Relaxed structures: R3m InSe(0001) on I-42d CdSiAs2(110)

10 cells of InSe(0001) on 3 of CdSiAs2(110), with [10-10] along [1-11]; the film is strained by +2.5% and −4.8% in the plane and +0.8% along its normal. The learned potential PET-MAD placed the film on the substrate, for up to three pairs of terminations. DFT then relaxed up to 6 Å on each side of the interface, with the rest of the substrate held and the rest of the film rigid, and the same atoms of each slab alone.

The interface (66 As, 33 Cd, 60 In, 60 Se and 33 Si atoms), relaxed in r2SCAN+rVV10:
252
Lattice="6.8707 0 0 1.4576 19.8885 0 0 0 60.48" pbc="T T F"
As 2.677 6.015 6.668
As 7.743 12.645 6.668
As 5.939 19.274 6.668
As 6.681 2.437 7.163
As 4.877 9.067 7.163
As 3.073 15.696 7.163
Si 6.366 0.138 7.619
Cd 2.218 3.59 7.563
Si 4.561 6.768 7.619
Cd 7.284 10.22 7.563
Si 2.757 13.397 7.619
Cd 5.48 16.849 7.563
As 6.077 5.722 9.049
As 4.272 12.351 9.049
As 2.468 18.981 9.049
Cd 1.731 6.607 9.137
Cd 6.798 13.236 9.137
Cd 4.993 19.866 9.137
Si 5.933 3.349 9.207
Si 4.129 9.979 9.207
Si 2.325 16.608 9.207
As 3.702 2.596 9.467
As 1.897 9.225 9.467
As 6.964 15.855 9.467
As 0.249 2.643 11.156
As 5.315 9.272 11.156
As 3.511 15.902 11.156
Cd 0.019 0.017 11.343
Cd 5.085 6.646 11.343
Cd 3.28 13.276 11.343
Si 2.505 3.314 11.353
Si 7.571 9.943 11.353
Si 5.767 16.573 11.353
As 2.62 5.673 11.484
As 7.686 12.302 11.484
As 5.882 18.932 11.484
As 3.515 2.352 13.249
As 1.711 8.982 13.249
As 6.777 15.611 13.249
Si 3.435 0 13.417
Cd 5.968 3.315 13.417
Si 1.631 6.63 13.417
Cd 4.164 9.944 13.417
Si 6.697 13.259 13.417
Cd 2.36 16.574 13.417
As 6.253 5.935 13.586
As 4.449 12.564 13.586
As 2.644 19.194 13.586
As 2.818 5.935 15.335
As 1.013 12.564 15.335
As 6.08 19.194 15.335
Si 0 0 15.503
Cd 2.533 3.315 15.503
Si 5.066 6.63 15.503
Cd 0.729 9.944 15.503
Si 3.262 13.259 15.503
Cd 5.795 16.574 15.503
As 6.95 2.352 15.672
As 5.146 8.982 15.672
As 3.342 15.611 15.672
As 6.048 5.667 17.42
As 4.244 12.296 17.42
As 2.44 18.926 17.42
Cd 3.435 0 17.589
Si 5.968 3.315 17.589
Cd 1.631 6.63 17.589
Si 4.164 9.944 17.589
Cd 6.697 13.259 17.589
Si 2.36 16.574 17.589
As 3.72 2.62 17.758
As 1.916 9.249 17.758
As 6.982 15.879 17.758
As 0.285 2.62 19.506
As 5.351 9.249 19.506
As 3.546 15.879 19.506
Cd 0 0 19.675
Si 2.533 3.315 19.675
Cd 5.066 6.63 19.675
Si 0.729 9.944 19.675
Cd 3.262 13.259 19.675
Si 5.795 16.574 19.675
As 2.613 5.667 19.844
As 7.679 12.296 19.844
As 5.875 18.926 19.844
As 3.515 2.352 21.592
As 1.711 8.982 21.592
As 6.777 15.611 21.592
Si 3.435 0 21.761
Cd 5.968 3.315 21.761
Si 1.631 6.63 21.761
Cd 4.164 9.944 21.761
Si 6.697 13.259 21.761
Cd 2.36 16.574 21.761
As 6.253 5.935 21.93
As 4.449 12.564 21.93
As 2.644 19.194 21.93
As 2.812 5.937 23.694
As 1.012 12.567 23.686
As 6.085 19.19 23.683
Si 0.004 0.029 23.826
Cd 2.52 3.3 23.839
Si 5.067 6.652 23.827
Cd 7.592 9.927 23.84
Si 3.261 13.294 23.819
Cd 5.797 16.552 23.848
As 6.923 2.384 24.029
As 5.126 9.007 24.014
As 3.325 15.647 24.027
As 6.036 5.697 25.744
As 4.234 12.33 25.721
As 2.447 18.965 25.735
Si 4.131 9.978 25.932
Si 5.937 3.341 25.963
Cd 1.668 6.504 26.047
Cd 6.732 13.146 26.023
Si 2.348 16.615 25.961
Cd 4.955 19.769 26.027
As 3.7 2.551 26.117
As 1.899 9.182 26.119
As 6.984 15.822 26.131
Si 2.289 3.754 27.51
Si 7.352 10.414 27.487
Si 5.566 17.053 27.495
Cd 6.569 0.244 27.711
Cd 4.724 6.884 27.699
Cd 2.939 13.521 27.679
As 7.016 2.877 28.009
As 5.211 9.525 27.971
As 3.44 16.151 27.999
As 2.492 5.753 28.512
As 7.563 12.413 28.485
As 5.767 19.054 28.497
Se 4.699 1.418 31.416
Se 1.422 3.393 31.449
Se 5.009 5.4 31.409
Se 5.544 13.339 31.433
Se 2.259 15.312 31.438
Se 2.553 19.303 31.385
Se 1.707 7.411 31.461
Se 5.303 9.362 31.49
Se 2.009 11.343 31.485
Se 5.84 17.277 31.49
In 0.124 1.461 32.722
In 3.724 3.474 32.725
In 0.425 5.459 32.721
In 4.008 7.43 32.746
In 7.841 13.4 32.735
In 1.289 17.381 32.728
In 4.848 19.38 32.702
In 0.72 9.434 32.787
In 4.3 11.419 32.764
In 4.542 15.357 32.765
In 0.117 1.465 35.515
In 3.704 3.459 35.517
In 0.41 5.447 35.514
In 3.991 7.432 35.525
In 0.703 9.427 35.545
In 4.286 11.414 35.533
In 0.989 13.4 35.52
In 4.569 15.388 35.534
In 1.289 17.38 35.519
In 4.862 19.369 35.506
Se 4.693 1.404 36.813
Se 1.404 3.393 36.813
Se 4.985 5.382 36.813
Se 1.695 7.371 36.813
Se 5.276 9.36 36.813
Se 1.987 11.348 36.813
Se 5.568 13.337 36.813
Se 2.279 15.326 36.813
Se 5.86 17.315 36.813
Se 2.57 19.304 36.813
Se 2.407 1.398 39.939
Se 5.988 3.387 39.939
Se 2.699 5.376 39.939
Se 6.28 7.365 39.939
Se 2.99 9.353 39.939
Se 6.571 11.342 39.939
Se 3.282 13.331 39.939
Se 6.863 15.32 39.939
Se 3.573 17.309 39.939
Se 7.154 19.298 39.939
In 4.702 1.461 41.231
In 1.413 3.45 41.231
In 4.994 5.439 41.231
In 1.704 7.428 41.231
In 5.285 9.417 41.231
In 1.996 11.405 41.231
In 5.577 13.394 41.231
In 2.287 15.383 41.231
In 5.868 17.372 41.231
In 2.579 19.361 41.231
In 4.697 1.464 44.02
In 1.408 3.453 44.02
In 4.989 5.442 44.02
In 1.7 7.431 44.02
In 5.28 9.42 44.02
In 1.991 11.409 44.02
In 5.572 13.398 44.02
In 2.283 15.386 44.02
In 5.864 17.375 44.02
In 2.574 19.364 44.02
Se 2.403 1.404 45.314
Se 5.984 3.393 45.314
Se 2.695 5.382 45.314
Se 6.276 7.371 45.314
Se 2.986 9.36 45.314
Se 6.567 11.348 45.314
Se 3.278 13.337 45.314
Se 6.859 15.326 45.314
Se 3.569 17.315 45.314
Se 7.15 19.304 45.314
Se 0.117 1.398 48.44
Se 3.698 3.387 48.44
Se 0.409 5.376 48.44
Se 3.99 7.365 48.44
Se 0.7 9.353 48.44
Se 4.281 11.342 48.44
Se 0.992 13.331 48.44
Se 4.573 15.32 48.44
Se 1.283 17.309 48.44
Se 4.864 19.298 48.44
In 2.412 1.461 49.732
In 5.993 3.45 49.732
In 2.704 5.439 49.732
In 6.285 7.428 49.732
In 2.995 9.417 49.732
In 6.576 11.405 49.732
In 3.287 13.394 49.732
In 6.868 15.383 49.732
In 3.578 17.372 49.732
In 7.159 19.361 49.732
In 2.418 1.444 52.524
In 5.999 3.433 52.524
In 2.709 5.421 52.524
In 6.29 7.41 52.524
In 3.001 9.399 52.524
In 6.582 11.388 52.524
In 3.292 13.377 52.524
In 6.873 15.366 52.524
In 3.584 17.355 52.524
In 7.165 19.343 52.524
Se 0.124 1.379 53.817
Se 3.705 3.368 53.817
Se 0.416 5.356 53.817
Se 3.997 7.345 53.817
Se 0.707 9.334 53.817
Se 4.288 11.323 53.817
Se 0.999 13.312 53.817
Se 4.58 15.301 53.817
Se 1.29 17.29 53.817
Se 4.871 19.278 53.817

The strained slab of R3m InSe(0001) alone (60 In and 60 Se atoms), relaxed in r2SCAN+rVV10:
120
Lattice="6.8707 0 0 1.4576 19.8885 0 0 0 35.84" pbc="T T F"
Se 4.703 1.402 6.732
Se 1.413 3.391 6.732
Se 4.994 5.38 6.732
Se 1.704 7.369 6.732
Se 5.286 9.358 6.732
Se 1.996 11.346 6.732
Se 5.577 13.335 6.732
Se 2.288 15.324 6.732
Se 5.869 17.313 6.732
Se 2.579 19.302 6.732
In 0.126 1.465 8.026
In 3.707 3.454 8.026
In 0.417 5.443 8.026
In 3.998 7.432 8.026
In 0.709 9.42 8.026
In 4.29 11.409 8.026
In 1 13.398 8.026
In 4.581 15.387 8.026
In 1.292 17.376 8.026
In 4.873 19.365 8.026
In 0.119 1.475 10.815
In 3.7 3.464 10.815
In 0.41 5.453 10.815
In 3.992 7.441 10.815
In 0.702 9.43 10.815
In 4.283 11.419 10.815
In 0.994 13.408 10.815
In 4.575 15.397 10.815
In 1.285 17.386 10.815
In 4.866 19.375 10.815
Se 4.693 1.411 12.104
Se 1.403 3.399 12.104
Se 4.984 5.388 12.104
Se 1.695 7.377 12.104
Se 5.276 9.366 12.104
Se 1.986 11.355 12.104
Se 5.567 13.344 12.104
Se 2.278 15.332 12.104
Se 5.859 17.321 12.104
Se 2.569 19.31 12.104
Se 2.407 1.404 15.23
Se 5.988 3.393 15.23
Se 2.698 5.382 15.23
Se 6.279 7.371 15.23
Se 2.99 9.36 15.23
Se 6.571 11.349 15.23
Se 3.281 13.337 15.23
Se 6.862 15.326 15.23
Se 3.573 17.315 15.23
Se 7.154 19.304 15.23
In 4.702 1.468 16.522
In 1.412 3.456 16.522
In 4.993 5.445 16.522
In 1.704 7.434 16.522
In 5.285 9.423 16.522
In 1.995 11.412 16.522
In 5.576 13.401 16.522
In 2.287 15.389 16.522
In 5.868 17.378 16.522
In 2.578 19.367 16.522
In 4.697 1.471 19.311
In 1.407 3.46 19.311
In 4.988 5.448 19.311
In 1.699 7.437 19.311
In 5.28 9.426 19.311
In 1.99 11.415 19.311
In 5.572 13.404 19.311
In 2.282 15.393 19.311
In 5.863 17.381 19.311
In 2.573 19.37 19.311
Se 2.403 1.411 20.605
Se 5.984 3.399 20.605
Se 2.694 5.388 20.605
Se 6.275 7.377 20.605
Se 2.986 9.366 20.605
Se 6.567 11.355 20.605
Se 3.277 13.344 20.605
Se 6.858 15.332 20.605
Se 3.569 17.321 20.605
Se 7.15 19.31 20.605
Se 0.117 1.404 23.73
Se 3.698 3.393 23.73
Se 0.408 5.382 23.73
Se 3.989 7.371 23.73
Se 0.7 9.36 23.73
Se 4.281 11.349 23.73
Se 0.991 13.337 23.73
Se 4.572 15.326 23.73
Se 1.283 17.315 23.73
Se 4.864 19.304 23.73
In 2.412 1.468 25.023
In 5.993 3.456 25.023
In 2.703 5.445 25.023
In 6.284 7.434 25.023
In 2.994 9.423 25.023
In 6.576 11.412 25.023
In 3.286 13.401 25.023
In 6.867 15.389 25.023
In 3.578 17.378 25.023
In 7.159 19.367 25.023
In 2.417 1.45 27.815
In 5.998 3.439 27.815
In 2.709 5.428 27.815
In 6.29 7.417 27.815
In 3 9.405 27.815
In 6.581 11.394 27.815
In 3.292 13.383 27.815
In 6.873 15.372 27.815
In 3.583 17.361 27.815
In 7.164 19.35 27.815
Se 0.124 1.385 29.108
Se 3.705 3.374 29.108
Se 0.415 5.363 29.108
Se 3.996 7.352 29.108
Se 0.707 9.341 29.108
Se 4.288 11.329 29.108
Se 0.998 13.318 29.108
Se 4.579 15.307 29.108
Se 1.29 17.296 29.108
Se 4.871 19.285 29.108
